Relaxed structures from a DFT study of interstitial O in In3AlAs4 (P-43m)

They can include metastable forms and reference structures, such as a clean host or a free molecule. Learned potentials proposed many of the starting structures, and made any amorphous part.

A periodic cell (Al6As24In18O, charge -2), relaxed in r2SCAN+rVV10:
49
Lattice="-5.9727 -5.9727 5.9727 -5.9727 5.9727 5.9727 -5.9727 0 -11.9455" pbc="T T T"
As -7.39 1.416 -7.459
As -10.448 -1.501 -7.316
Al -11.919 -0.03 -5.978
Al -5.959 0.007 -6.005
In -8.965 2.896 -5.995
In -8.777 -3.172 -5.83
As -4.502 1.411 -4.573
As -10.629 -4.532 -4.545
As -7.412 -1.32 -4.544
As -10.519 1.404 -4.533
In -3.026 -0.061 -2.987
In -5.94 2.897 -2.98
In -11.894 3.061 -3.032
In -11.898 -2.909 -2.926
In -9.016 -0.044 -2.91
As -13.367 1.456 -1.617
As -4.638 -1.495 -1.498
As -10.449 4.636 -1.507
As -16.467 -1.422 -1.414
As -7.389 1.406 -1.41
As -10.661 -1.282 -1.274
In -8.932 3.05 -0.068
In -9.011 -2.91 -0.035
Al -5.948 -0.025 0.001
Al -0.044 0.016 -0.016
Al -12.34 0.401 0.399
As -13.377 -1.614 1.438
As -7.367 -1.457 1.44
O -13.383 1.435 1.435
As -4.53 1.414 1.441
As -10.327 1.455 1.431
As -7.377 4.532 1.443
In -14.755 0.147 2.796
In -12.094 2.808 2.798
In -5.928 -2.973 3.019
In -3.005 -0.058 3.007
In -8.889 -0.016 3
In -5.955 2.978 3.002
As -7.425 -4.56 4.489
As -10.526 -1.425 4.53
As -13.386 1.441 4.641
As -7.379 1.428 4.574
In -8.964 -3.01 5.948
In -9.005 3.002 5.924
Al -11.951 0.01 6.001
As -7.399 -1.467 7.369
As -10.513 1.431 7.398
As -7.431 4.539 7.354
In -8.955 -0.023 8.896

A periodic cell (Al6As24In18O), relaxed in r2SCAN+rVV10:
49
Lattice="-5.9727 -5.9727 5.9727 -5.9727 5.9727 5.9727 -5.9727 0 -11.9455" pbc="T T T"
As -7.443 1.415 -7.459
In -8.794 -2.852 -5.99
Al -5.961 0.062 -6.028
In -8.985 2.961 -5.999
O -11.395 -4.717 -5.37
As -10.532 1.415 -4.558
As -4.568 1.49 -4.622
As -7.303 -1.324 -4.514
As -10.178 -4.149 -4.19
In -3.11 -0.047 -3.124
In -8.97 0.018 -2.997
In -11.978 2.958 -3.013
In -5.97 2.983 -2.984
In -5.987 -2.971 -2.948
In -11.963 -2.835 -2.813
As -4.543 -1.436 -1.424
As -13.401 1.407 -1.444
As -7.404 1.427 -1.444
As -10.556 4.505 -1.434
As -10.48 -1.315 -1.318
Al -0.204 -0.068 -0.188
In -8.909 -2.948 0.013
Al -5.973 0.005 -0.016
In -8.973 2.959 -0.012
Al -11.965 0.064 0.062
As -13.38 -1.463 1.406
As -7.359 -1.417 1.449
As -4.553 1.426 1.407
As -7.418 4.516 1.402
As -10.528 1.46 1.478
In -3.03 -0.044 2.939
In -5.988 -3.035 3.005
In -14.888 -0.099 3.042
In -8.971 -0.02 2.978
In -5.995 2.951 2.964
As -7.563 -4.597 4.375
As -4.548 -1.469 4.548
As -10.511 -1.445 4.548
As -7.412 1.398 4.533
As -4.58 4.503 4.517
As -13.378 1.415 4.56
In -8.937 -3.027 5.95
Al -11.948 -0.018 5.972
Al -5.979 -0.026 5.966
In -8.98 2.938 5.964
As -7.4 -1.459 7.401
As -10.538 1.407 7.402
As -7.44 4.493 7.375
In -8.993 -0.037 8.942

A periodic cell (Al6As24In18O, charge +2), relaxed in r2SCAN+rVV10:
49
Lattice="-5.9727 -5.9727 5.9727 -5.9727 5.9727 5.9727 -5.9727 0 -11.9455" pbc="T T T"
As -7.432 1.401 -7.463
In -8.815 -2.836 -6.053
Al -11.945 0.015 -5.971
Al -5.958 0.043 -6.027
In -9.003 2.962 -6.013
O -11.274 -4.874 -5.263
As -4.565 1.477 -4.593
As -7.331 -1.349 -4.508
As -10.528 1.425 -4.547
As -10.134 -4.159 -4.124
In -3.078 -0.046 -3.07
In -8.964 0.033 -2.992
In -12.001 2.958 -3.023
In -5.976 2.978 -2.989
In -12.018 -2.801 -2.82
As -4.57 -1.428 -1.443
As -13.406 1.386 -1.429
As -7.401 1.433 -1.448
As -10.565 4.497 -1.446
As -10.473 -1.332 -1.333
In -8.922 -2.97 0.009
Al -5.979 0.013 -0.029
In -8.97 2.945 -0.024
Al -11.964 0.041 0.064
As -13.39 -1.476 1.399
As -7.381 -1.403 1.421
As -4.569 1.443 1.383
As -7.453 4.532 1.387
As -10.509 1.439 1.464
In -3.038 0 2.909
In -6.016 2.97 2.936
In -5.986 -3.003 2.98
In -8.93 -0.018 3.003
In -11.95 2.977 2.99
In -14.812 -0.131 3.112
As -7.518 -4.558 4.413
As -10.527 -1.429 4.525
As -4.562 -1.432 4.536
As -7.404 1.431 4.546
As -4.585 4.499 4.487
As -13.347 1.434 4.578
Al -6.16 5.861 5.81
In -9.024 2.947 5.944
In -8.952 -2.998 5.951
Al -11.95 -0.03 5.98
As -7.406 -1.432 7.381
As -10.557 1.404 7.397
As -7.478 4.483 7.373
In -9.005 -0.019 8.938

A periodic cell (Al6As24In18O, charge +1, atomic moments summing to 0.6 μB), relaxed in r2SCAN+rVV10:
49
Lattice="-5.9727 -5.9727 5.9727 -5.9727 5.9727 5.9727 -5.9727 0 -11.9455" pbc="T T T"
As -7.43 1.419 -7.463
In -8.806 -2.82 -6.035
Al -5.955 0.058 -6.032
In -8.996 2.96 -6.005
O -11.286 -4.88 -5.281
As -10.536 1.419 -4.553
As -4.563 1.477 -4.599
As -7.319 -1.33 -4.515
As -10.15 -4.145 -4.15
In -3.079 -0.037 -3.086
In -5.978 -2.981 -2.978
In -8.966 0.032 -2.995
In -11.992 2.959 -3.018
In -5.979 2.982 -2.992
In -11.996 -2.797 -2.823
As -10.557 4.515 -1.453
As -4.557 -1.431 -1.442
As -13.406 1.404 -1.428
As -7.404 1.433 -1.443
As -10.48 -1.315 -1.327
In -8.929 -2.954 0.014
Al -5.981 0 -0.028
In -8.981 2.96 -0.024
Al -11.968 0.056 0.066
As -13.39 -1.466 1.4
As -7.377 -1.412 1.437
As -4.565 1.421 1.393
As -7.439 4.522 1.394
As -10.516 1.449 1.468
In -3.026 -0.016 2.928
In -6.011 2.953 2.937
In -5.989 -3.018 2.986
In -8.953 -0.016 2.992
In -14.823 -0.095 3.088
As -7.521 -4.577 4.415
As -10.521 -1.44 4.533
As -4.565 -1.442 4.536
As -7.413 1.419 4.537
As -4.582 4.484 4.487
As -13.347 1.443 4.584
Al -6.164 5.848 5.8
In -8.959 -3.019 5.948
In -9.018 2.937 5.948
Al -11.946 -0.029 5.981
Al -5.984 0 5.968
As -7.415 -1.443 7.382
As -10.548 1.398 7.405
As -7.477 4.472 7.376
In -8.995 -0.026 8.949

A periodic cell (Al6As24In18O, charge +1, atomic moments summing to 0.6 μB), relaxed in r2SCAN+rVV10:
49
Lattice="-5.9727 -5.9727 5.9727 -5.9727 5.9727 5.9727 -5.9727 0 -11.9455" pbc="T T T"
As -7.428 1.456 -7.415
In -8.987 -2.949 -5.96
Al -11.94 0.034 -5.97
Al -6.014 -0.042 -6.049
In -8.953 3.016 -5.961
Al -11.939 -5.962 -5.946
As -4.541 1.346 -4.672
As -10.521 1.46 -4.554
As -10.52 -4.52 -4.53
As -13.376 -1.354 -4.506
As -7.432 -1.392 -4.542
In -6.05 2.805 -3.181
In -11.95 -2.977 -2.98
In -6.018 -2.944 -2.979
In -8.98 0.039 -2.982
In -11.975 2.979 -3.012
In -14.969 0.037 -2.947
In -3.07 0.05 -2.94
As -10.542 4.523 -1.471
As -7.506 -4.412 -1.415
As -16.492 -1.41 -1.398
As -4.591 -1.404 -1.414
As -10.583 -1.345 -1.444
As -13.405 1.473 -1.415
As -7.441 1.477 -1.412
In -9.054 -2.886 -0.012
Al -11.982 0.046 0.02
Al -5.994 0.05 -0.023
In -8.984 3.051 0.025
As -7.385 -1.421 1.401
As -1.455 -1.389 1.438
As -4.595 1.489 1.431
As -13.388 -1.392 1.453
As -10.545 1.462 1.463
As -7.491 4.592 1.526
In -8.823 0.126 2.909
In -5.963 -2.951 2.998
In -14.94 0.029 3.028
In -3.019 0.041 2.98
In -5.996 3.058 3.011
As -10.211 -1.816 4.147
As -7.376 -4.549 4.53
As -4.562 -1.388 4.547
As -7.409 1.49 4.589
O -11.515 -0.942 4.959
In -8.995 3.042 5.991
In -8.81 -3.055 6.089
Al -12.149 0.176 6.102
As -10.523 1.467 7.421

A periodic cell (Al6As24In18O, charge +1, atomic moments summing to 0.6 μB), relaxed in r2SCAN+rVV10:
49
Lattice="-5.9727 -5.9727 5.9727 -5.9727 5.9727 5.9727 -5.9727 0 -11.9455" pbc="T T T"
As -7.406 1.439 -7.428
In -8.971 -2.967 -6
Al -11.919 0.037 -5.996
Al -5.987 0.007 -6.003
In -8.941 3.01 -6
Al -11.93 5.932 -5.918
As -7.409 -1.42 -4.582
As -10.49 1.464 -4.568
As -10.504 -4.525 -4.548
As -13.323 -1.353 -4.543
As -4.569 1.426 -4.543
As -13.363 4.517 -4.519
In -11.955 -2.987 -3.014
In -5.97 -2.93 -3.013
In -14.921 0.021 -2.994
In -8.94 0.02 -3.039
In -2.922 0.031 -3.049
In -11.928 2.972 -2.98
As -10.546 -1.356 -1.485
As -4.474 -1.391 -1.535
As -16.476 -1.402 -1.435
As -7.403 1.438 -1.447
As -13.376 1.451 -1.435
As -10.508 4.565 -1.442
In -9.122 -3.041 -0.142
Al -5.762 0.174 -0.138
Al -11.968 0.029 -0.007
In -8.936 3.021 -0.031
O -6.364 -0.918 1.069
As -13.371 -1.399 1.423
As -10.523 1.478 1.385
As -4.439 1.558 1.402
As -7.375 4.553 1.398
As -7.711 -1.79 1.78
In -2.997 0.01 2.939
In -11.972 -2.971 2.969
In -14.932 0.019 2.976
In -5.938 3.021 2.963
In -9.114 0.119 3.067
In -5.931 -3.158 3.155
As -4.549 -1.407 4.513
As -7.382 1.448 4.497
As -13.351 1.476 4.532
As -7.425 -4.628 4.65
As -10.557 -1.432 4.563
In -8.956 3.03 5.947
In -8.877 -2.889 5.969
Al -11.946 0.046 5.99
As -10.495 1.465 7.387

A periodic cell (Al6As24In18O), relaxed in r2SCAN+rVV10:
49
Lattice="-5.9727 -5.9727 5.9727 -5.9727 5.9727 5.9727 -5.9727 0 -11.9455" pbc="T T T"
As -7.388 1.436 -7.455
As -10.493 -1.427 -7.413
In -8.828 -2.879 -6.015
Al -11.924 -0.015 -5.966
Al -5.946 0.049 -6.008
In -8.957 2.958 -5.995
O -11.513 -4.961 -4.984
As -4.548 1.477 -4.591
As -13.345 -1.453 -4.541
As -7.324 -1.356 -4.528
As -10.501 1.42 -4.543
As -10.169 -4.144 -4.147
In -3.043 -0.015 -3.086
In -14.913 -0.025 -2.987
In -8.924 0.036 -2.985
In -11.952 2.969 -3.012
In -5.959 -2.944 -2.945
In -11.925 -2.768 -2.776
As -4.513 -1.413 -1.419
As -13.355 1.415 -1.429
As -7.369 1.448 -1.428
As -10.529 4.532 -1.445
As -10.434 -1.273 -1.283
In -8.901 -2.965 0.019
Al -5.946 0.013 -0.003
In -8.975 2.964 -0.014
Al -11.945 0.073 0.098
As -13.371 -1.452 1.424
As -7.35 -1.416 1.439
As -4.529 1.435 1.425
As -7.412 4.509 1.41
As -10.503 1.47 1.503
In -2.966 -0.021 2.933
In -11.915 -2.968 2.998
In -5.955 -2.999 2.996
In -8.933 -0.016 2.988
In -5.967 2.975 2.977
In -14.822 -0.046 3.084
As -7.469 -4.584 4.417
As -7.376 1.405 4.537
As -4.54 4.521 4.531
As -10.47 -1.442 4.561
As -13.304 1.437 4.6
Al -6.163 5.844 5.847
In -9.017 2.883 5.947
In -8.907 -3.038 5.961
Al -11.919 -0.041 5.999
As -10.532 1.38 7.435
As -7.485 4.419 7.366

A periodic cell (Al6As24In18O), relaxed in r2SCAN+rVV10:
49
Lattice="-5.9727 -5.9727 5.9727 -5.9727 5.9727 5.9727 -5.9727 0 -11.9455" pbc="T T T"
As -10.505 -1.416 -7.398
As -7.4 1.456 -7.436
In -8.928 -2.99 -5.988
In -9.083 2.864 -6.014
Al -6.074 0.035 -5.903
As -4.537 1.439 -4.562
As -10.502 -4.528 -4.548
As -7.486 -1.394 -4.491
As -10.608 1.382 -4.514
In -11.954 3.134 -3.096
In -5.975 -2.96 -3.038
In -11.939 -2.948 -3.019
In -14.9 0.048 -3
In -2.99 0.016 -2.995
In -9.021 0.019 -2.928
As -13.342 1.581 -1.572
As -4.559 -1.411 -1.454
As -16.456 -1.385 -1.439
As -10.551 -1.429 -1.389
As -7.406 1.436 -1.42
As -10.654 4.53 -1.292
Al -11.881 0.223 -0.125
In -8.939 -2.98 -0.013
Al -5.984 0.004 -0.001
In -8.896 3.06 -0.001
O -13.174 -0.355 0.833
As -1.46 -1.337 1.339
As -7.404 -1.418 1.422
As -4.563 1.446 1.421
As -10.444 1.515 1.405
As -7.362 4.608 1.425
As -13.796 -1.736 1.801
In -11.868 -3.017 3.042
In -5.953 -2.949 2.968
In -8.944 0.042 2.957
In -2.999 0.021 2.973
In -5.949 3.035 2.979
In -15.132 0.038 3.182
As -7.397 -4.502 4.502
As -10.485 -1.384 4.536
As -13.363 1.449 4.504
As -7.386 1.462 4.516
Al -5.962 -5.912 5.93
In -8.961 3.007 5.934
In -8.971 -2.992 5.96
Al -11.929 0.048 5.952
Al -6.012 -0.014 5.953
As -7.431 -1.429 7.382
As -10.501 1.462 7.388

A periodic cell (Al12As48In36O, charge -2), relaxed in r2SCAN+rVV10:
97
Lattice="5.9727 11.9455 5.9727 5.9727 5.9727 -11.9455 -5.9727 11.9455 -5.9727" pbc="T T T"
As 1.313 19.346 -16.498
In 0.041 14.985 -14.895
As 1.489 16.606 -13.439
As 4.544 25.334 -13.358
As 4.541 13.361 -13.348
As 4.551 19.343 -13.271
In 2.957 14.975 -12.003
Al 0.001 17.917 -11.978
In 2.999 8.972 -11.93
Al 0.006 11.96 -11.941
Al 5.978 17.911 -11.913
In 2.976 20.907 -11.922
As 4.516 10.555 -10.491
As 1.468 13.378 -10.543
As -1.437 16.528 -10.533
As 4.539 16.474 -10.517
As 1.413 19.342 -10.515
As 4.534 22.477 -10.508
As 7.363 25.305 -10.502
In 2.99 5.996 -8.955
In 5.926 8.966 -8.958
In 8.957 11.98 -8.959
In 5.967 14.928 -8.963
In 0.022 14.957 -9.036
In 2.981 17.911 -8.969
In 5.979 20.915 -8.964
In 0.061 9.032 -8.877
In 2.895 11.887 -8.89
In 2.99 23.913 -8.947
As -1.436 13.397 -7.577
As 4.513 7.432 -7.373
As 7.405 10.512 -7.414
As 4.551 13.351 -7.432
As 1.423 16.489 -7.405
As 7.397 16.499 -7.401
As 4.548 19.344 -7.417
As 1.424 22.47 -7.401
As 7.407 22.469 -7.399
As 4.556 25.342 -7.4
As 1.259 10.682 -7.239
In 2.988 2.996 -5.966
Al -0.009 5.98 -5.965
In 2.892 9.029 -6.037
Al 5.968 11.935 -5.984
In 8.948 14.936 -5.962
In 3.051 14.958 -6.005
Al 5.991 17.949 -5.963
Al 11.907 17.91 -5.978
Al 0.01 17.966 -5.988
In 3.007 20.913 -5.981
In -2.818 14.763 -5.83
Al -0.428 12.372 -5.551
As 1.461 7.377 -4.55
As 4.543 10.492 -4.574
As -1.418 16.606 -4.56
As 4.572 22.445 -4.555
As -1.446 10.345 -4.533
O -1.464 13.406 -4.517
As 1.597 13.398 -4.54
As 7.386 13.369 -4.546
As 4.561 16.525 -4.547
As 10.502 16.481 -4.533
As 1.449 19.366 -4.548
As 7.397 19.383 -4.523
In -2.819 12.099 -3.164
In -0.152 14.766 -3.163
In -2.979 5.984 -2.992
In 0.019 8.892 -2.975
In 5.967 8.966 -3.003
In 3.04 11.932 -2.976
In 5.967 14.942 -2.988
In 2.945 17.881 -2.962
In 0.009 20.912 -2.98
In 2.971 23.876 -3.045
In 0.033 3.032 -2.942
In 2.953 5.93 -2.943
As 4.538 7.42 -1.45
As 1.325 16.43 -1.495
As 4.548 19.325 -1.465
As 1.419 10.524 -1.443
As 4.545 13.393 -1.409
As 7.399 16.499 -1.429
As 1.438 22.469 -1.421
As 1.487 4.484 -1.321
Al 0.006 5.948 -0.002
In 2.98 8.968 -0.013
Al 5.969 11.96 0.002
In 2.944 14.98 -0.033
Al 0.01 17.894 -0.014
In 2.964 20.834 -0.018
As 1.42 7.415 1.419
As 4.545 10.518 1.426
As 1.442 13.383 1.429
As 7.377 13.393 1.423
As 4.545 16.482 1.429
In 2.99 11.959 2.984
As 4.538 13.385 4.534

A periodic cell (Al12As48In36O), relaxed in r2SCAN+rVV10:
97
Lattice="5.9727 11.9455 5.9727 5.9727 5.9727 -11.9455 -5.9727 11.9455 -5.9727" pbc="T T T"
As 1.778 19.754 -16.136
As 1.414 16.476 -13.366
Al 5.986 11.927 -11.93
Al 0.017 11.963 -11.937
In 2.992 14.925 -11.944
Al 0.007 17.93 -11.938
In 3.003 20.929 -11.91
O 6.547 7.226 -11.331
As 4.562 10.484 -10.514
As 1.445 13.378 -10.504
As -1.417 16.494 -10.513
As 4.543 16.5 -10.529
As 1.432 19.361 -10.513
As 4.563 22.489 -10.494
In 2.999 5.989 -8.978
In 0.007 8.969 -8.954
In 2.993 11.924 -8.966
In 0.01 14.934 -8.954
In 5.95 14.924 -8.963
In 2.998 17.931 -8.962
In 2.986 23.914 -8.951
In 5.964 26.874 -8.973
In -3.004 11.962 -8.949
In 5.988 20.929 -8.938
In 5.986 9.131 -8.773
As 4.557 7.412 -7.402
As 1.432 10.52 -7.389
As -1.428 13.385 -7.391
As 4.527 13.374 -7.398
As 1.436 16.508 -7.407
As 7.376 16.48 -7.414
As 4.55 19.364 -7.401
As 1.432 22.473 -7.403
As 7.422 22.472 -7.373
As 4.551 25.329 -7.391
As 7.45 10.653 -7.274
Al 11.77 17.852 -6.143
In 2.993 2.997 -5.968
Al 0.007 5.992 -5.956
In 2.991 8.959 -5.964
Al 0.007 11.958 -5.965
In 2.986 14.948 -5.974
In 8.931 14.928 -5.974
In -2.805 15.097 -5.963
Al 5.97 17.922 -5.978
Al 0.068 17.992 -5.985
In 8.981 20.866 -5.985
In 3.027 20.956 -5.973
Al 5.957 12.02 -5.902
As -1.421 10.503 -4.557
As 10.491 16.465 -4.557
As 1.479 19.398 -4.554
As 1.44 7.407 -4.526
As 4.537 10.533 -4.536
As 1.432 13.388 -4.54
As 7.387 13.425 -4.49
As 4.543 16.502 -4.542
As -1.305 16.621 -4.498
As 7.394 19.351 -4.546
As 4.567 22.501 -4.523
In -2.976 5.972 -2.976
In 2.978 5.951 -2.979
In 0.001 8.954 -2.979
In 5.97 8.975 -2.987
In 2.983 11.959 -2.975
In 0.034 14.956 -2.97
In 2.996 17.941 -2.987
In 0.001 20.907 -3.011
In -2.923 11.881 -2.923
In 5.973 14.986 -2.944
As 1.43 4.511 -1.41
As -1.414 7.391 -1.414
As 4.545 7.4 -1.445
As 1.417 10.528 -1.428
As -1.421 13.409 -1.42
As 4.545 13.392 -1.422
As 1.452 16.515 -1.412
As 7.422 16.531 -1.406
As -1.412 19.377 -1.415
As 4.554 19.358 -1.422
As 1.419 22.445 -1.449
In 2.982 8.951 -0.022
Al 5.969 11.949 -0.005
Al -0.016 11.963 -0.014
In 3.007 14.955 0.015
Al 0.008 17.933 0.006
In 2.973 20.902 -0.008
As 1.427 7.405 1.429
As 4.532 10.508 1.402
As 1.38 13.413 1.381
As 7.4 13.38 1.419
As 4.572 16.5 1.448
As 1.438 19.346 1.439
In 2.878 11.912 2.876
In 3.003 6.021 3.002
In 5.961 14.895 3.006
As 4.402 13.328 4.4

A periodic cell (Al12As48In36O), relaxed in r2SCAN+rVV10:
97
Lattice="5.9727 11.9455 5.9727 5.9727 5.9727 -11.9455 -5.9727 11.9455 -5.9727" pbc="T T T"
O 0.433 18.936 -16.924
As 1.773 19.753 -16.101
In 2.99 11.952 -14.923
As 1.414 16.493 -13.403
As 4.598 19.386 -13.317
In 2.978 14.933 -11.966
Al 0.005 17.928 -11.959
Al 0.011 11.945 -11.941
Al 5.984 17.92 -11.925
In 3.006 20.925 -11.906
As 4.556 10.493 -10.513
As 1.433 13.384 -10.524
As 7.392 13.376 -10.524
As -1.426 16.502 -10.528
As 4.527 16.496 -10.531
As 1.422 19.359 -10.527
As 7.374 19.374 -10.531
As 4.559 22.488 -10.487
In 0.002 8.964 -8.962
In 2.988 11.942 -8.975
In 0.005 14.94 -8.969
In 5.941 14.921 -8.97
In 2.986 17.933 -8.967
In 5.951 26.877 -8.99
In 5.986 20.919 -8.933
In 2.988 23.911 -8.943
In 5.99 9.161 -8.761
As 4.563 7.41 -7.429
As 1.43 10.525 -7.409
As -1.423 13.376 -7.411
As 4.534 13.367 -7.394
As 1.431 16.504 -7.41
As 7.372 16.475 -7.426
As 4.546 19.351 -7.401
As 1.429 22.465 -7.409
As 7.428 22.466 -7.379
As 4.56 25.328 -7.39
As 7.46 10.669 -7.259
Al 11.753 17.804 -6.087
In 2.989 2.997 -5.983
Al -0.001 5.982 -5.96
In 2.985 8.945 -5.989
Al 0.002 11.949 -5.972
In 2.982 14.94 -5.978
In 8.874 14.862 -5.992
In -2.865 15.047 -6.007
Al 5.966 17.908 -5.979
Al 0.042 17.957 -5.975
In 3.007 20.928 -5.977
In 8.992 20.858 -5.988
Al 5.938 11.998 -5.888
As 10.417 16.392 -4.584
As 1.453 19.382 -4.552
As 7.388 19.352 -4.561
As 1.426 7.412 -4.544
As -1.429 10.517 -4.549
As 4.514 10.513 -4.534
As 1.421 13.386 -4.549
As 7.352 13.398 -4.473
As 4.533 16.499 -4.542
As -1.358 16.565 -4.518
As 4.548 22.483 -4.537
In 2.981 5.97 -2.995
In 0.003 8.96 -2.983
In 5.966 8.964 -2.987
In 2.978 11.962 -2.978
In 0.028 14.949 -2.972
In 2.994 17.943 -2.985
In 8.977 17.927 -3.033
In 0.003 20.908 -2.995
In 2.971 23.907 -2.994
In -2.878 11.92 -2.887
In 5.963 14.987 -2.937
As 1.42 4.53 -1.442
As -1.415 7.399 -1.42
As 4.547 7.393 -1.434
As 1.423 10.529 -1.426
As 4.543 13.384 -1.418
As 1.447 16.514 -1.422
As 7.421 16.541 -1.419
As -1.413 19.36 -1.418
As 4.553 19.361 -1.42
As 1.42 22.468 -1.445
Al 0.006 5.954 0.007
In 2.984 8.947 -0.016
Al 5.968 11.938 -0.005
In 2.99 14.939 0.01
Al 0.008 17.922 0.009
In 2.973 20.911 -0.006
As 4.534 10.505 1.41
As 7.398 13.381 1.404
As 4.545 16.499 1.436
As 1.434 19.352 1.428
In 2.915 11.916 2.913
In 3.002 6.014 2.99
In 5.958 14.904 2.977
As 4.461 13.329 4.429

A periodic cell (Al12As48In36O), relaxed in r2SCAN+rVV10:
97
Lattice="5.9727 11.9455 5.9727 5.9727 5.9727 -11.9455 -5.9727 11.9455 -5.9727" pbc="T T T"
Al 0.007 17.908 -17.896
In 2.791 17.903 -14.731
As 4.528 13.338 -13.333
As 1.277 16.44 -13.226
In 2.975 20.888 -11.96
In 2.982 8.953 -11.929
Al -0.008 11.943 -11.934
Al 5.955 11.928 -11.904
In 2.984 14.924 -11.922
Al 5.965 17.918 -11.949
Al -0.095 17.958 -11.894
Al 5.916 23.839 -11.943
As 4.526 10.511 -10.493
As 1.425 13.37 -10.511
As -1.518 16.54 -10.513
As 4.541 16.5 -10.518
As 7.393 19.344 -10.514
As 1.408 19.353 -10.52
As 4.503 22.432 -10.504
As 7.301 25.231 -10.473
In 0.02 15.04 -9.054
In 5.987 8.96 -8.975
In 5.977 14.941 -8.964
In 2.987 17.943 -8.966
In 5.971 20.906 -8.955
In 2.975 5.976 -8.945
In -0.017 8.973 -8.946
In 2.975 11.944 -8.942
In -2.96 11.97 -8.948
In 8.954 17.925 -8.947
In 2.959 23.879 -8.949
In 8.948 23.871 -8.941
In 5.923 26.861 -8.934
As -1.388 13.504 -7.531
As 4.529 7.433 -7.414
As 1.414 10.528 -7.389
As 7.405 10.52 -7.41
As 4.554 13.38 -7.412
As 1.439 16.516 -7.413
As 7.397 16.494 -7.391
As 10.515 19.337 -7.378
As 4.544 19.355 -7.398
As 1.406 22.458 -7.384
As 7.392 22.454 -7.382
As 4.507 25.299 -7.378
Al 0.075 12.146 -6.101
Al -0.016 5.972 -5.956
In 2.982 8.98 -5.969
Al 5.976 11.947 -5.981
In -2.948 14.907 -5.976
In 8.957 14.93 -5.968
In 3.04 14.988 -5.997
Al 0 17.922 -5.975
Al 5.981 17.938 -5.968
In 2.979 20.902 -5.968
O -1.2 11.539 -5.14
As 1.506 13.44 -4.575
As 1.431 7.404 -4.544
As 4.551 10.525 -4.548
As -4.519 13.356 -4.536
As 7.394 13.375 -4.541
As -1.427 16.497 -4.548
As 4.565 16.522 -4.538
As 10.508 16.491 -4.532
As 1.42 19.348 -4.537
As 7.392 19.356 -4.523
As 4.533 22.462 -4.542
As -1.834 10.187 -4.169
In -0.01 2.985 -2.962
In 5.964 8.963 -2.982
In 3 11.97 -3.005
In -0.001 14.912 -3.021
In 5.966 14.936 -2.984
In 2.97 17.909 -2.981
In 0.012 20.92 -2.973
In 2.933 5.975 -2.929
In 0.051 8.891 -2.9
As 1.402 4.526 -1.376
As 4.536 7.404 -1.424
As 1.448 10.542 -1.431
As -1.435 13.359 -1.448
As 4.541 13.381 -1.419
As 1.402 16.473 -1.429
As 7.383 16.494 -1.419
As 4.531 19.339 -1.423
As -1.428 19.352 -1.427
As 1.453 22.475 -1.413
In 2.994 8.971 0.005
Al 5.959 11.948 0.014
In 2.974 14.935 0.004
In 8.924 14.923 0.013
In 2.852 20.762 -0.008
As 1.428 7.412 1.424
As 4.54 10.522 1.446
As 4.537 16.485 1.442
As 7.38 13.365 1.452
In 2.988 5.984 2.981

A periodic cell (Al6As24In18O), relaxed in r2SCAN+rVV10:
49
Lattice="-5.9727 -5.9727 5.9727 -5.9727 5.9727 5.9727 -5.9727 0 -11.9455" pbc="T T T"
In -8.933 0 -8.98
As -10.498 -1.423 -7.417
As -7.384 1.438 -7.427
In -8.96 -3.001 -5.986
Al -11.94 -0.033 -5.955
Al -5.954 0.017 -6.003
In -8.971 2.94 -5.975
As -7.416 -1.378 -4.606
As -4.536 1.442 -4.551
As -10.493 -4.562 -4.538
As -13.353 -1.445 -4.525
As -10.527 1.414 -4.532
In -5.961 -2.886 -3.072
In -11.907 -2.99 -2.991
In -8.929 0.021 -2.98
In -11.924 3.01 -2.987
In -3.047 0.074 -2.893
As -16.446 -1.418 -1.422
As -10.496 -1.423 -1.435
As -4.562 -1.426 -1.396
As -13.365 1.437 -1.448
As -7.378 1.464 -1.427
As -10.477 4.551 -1.423
In -8.945 -2.991 -0.015
Al -12.008 -0.067 -0.023
Al -17.899 -0.004 -0.005
Al -5.979 0.01 0.003
In -9.126 2.808 -0.005
As -13.406 -1.476 1.42
As -7.381 -1.432 1.401
As -4.521 1.437 1.415
As -10.638 1.313 1.459
As -7.776 4.17 1.762
In -8.889 0.017 2.93
In -5.953 -2.971 2.964
In -11.913 -2.943 2.99
In -14.875 0.008 2.999
In -5.894 2.916 3.076
As -13.341 1.554 4.438
As -7.363 -4.521 4.548
As -10.392 -1.414 4.464
As -7.391 1.4 4.581
Al -11.846 0.097 5.741
In -8.932 -2.971 5.971
In -8.963 2.972 5.98
O -13.024 -1.026 6.291
As -10.529 1.409 7.386
As -7.391 4.536 7.38
In -8.942 0.01 8.935

A periodic cell (Al6As24In18O, charge +1, net moment 1 μB), relaxed in HSE06:
49
Lattice="-5.9727 -5.9727 5.9727 -5.9727 5.9727 5.9727 -5.9727 0 -11.9455" pbc="T T T"
As -7.423 1.442 -7.461
In -8.783 -2.806 -6.1
Al -5.975 0.053 -6.028
In -9.006 2.969 -6.009
O -11.284 -4.906 -5.258
As -10.528 1.417 -4.554
As -4.573 1.445 -4.582
As -7.359 -1.36 -4.496
As -10.196 -4.174 -4.141
In -3.058 -0.03 -3.072
In -5.951 -2.967 -2.957
In -8.976 0.048 -2.971
In -11.971 2.969 -3.035
In -12.01 -2.746 -2.836
As -10.545 4.551 -1.48
As -4.545 -1.424 -1.431
As -13.403 1.405 -1.443
As -7.403 1.444 -1.44
As -10.489 -1.317 -1.327
In -8.962 -2.97 0.022
Al -5.99 -0.012 -0.012
In -8.968 2.98 -0.024
Al -11.952 0.072 0.064
As -13.369 -1.476 1.384
As -7.405 -1.432 1.441
As -4.554 1.407 1.405
As -7.433 4.523 1.406
As -10.513 1.477 1.461
In -2.994 -0.019 2.932
In -6.005 2.937 2.932
In -11.938 -2.991 2.981
In -6.011 -3.032 2.982
In -8.974 -0.022 2.981
In -14.744 -0.109 3.079
As -7.514 -4.587 4.436
As -10.521 -1.442 4.538
As -4.578 -1.445 4.535
As -7.424 1.413 4.517
As -4.588 4.478 4.481
As -13.346 1.466 4.589
Al -6.15 5.84 5.813
In -8.967 -3.031 5.941
In -9.008 2.924 5.937
Al -11.944 -0.027 5.987
Al -6 0.009 5.965
As -7.44 -1.431 7.374
As -10.544 1.414 7.405
As -7.476 4.463 7.375
In -9.014 -0.029 8.947
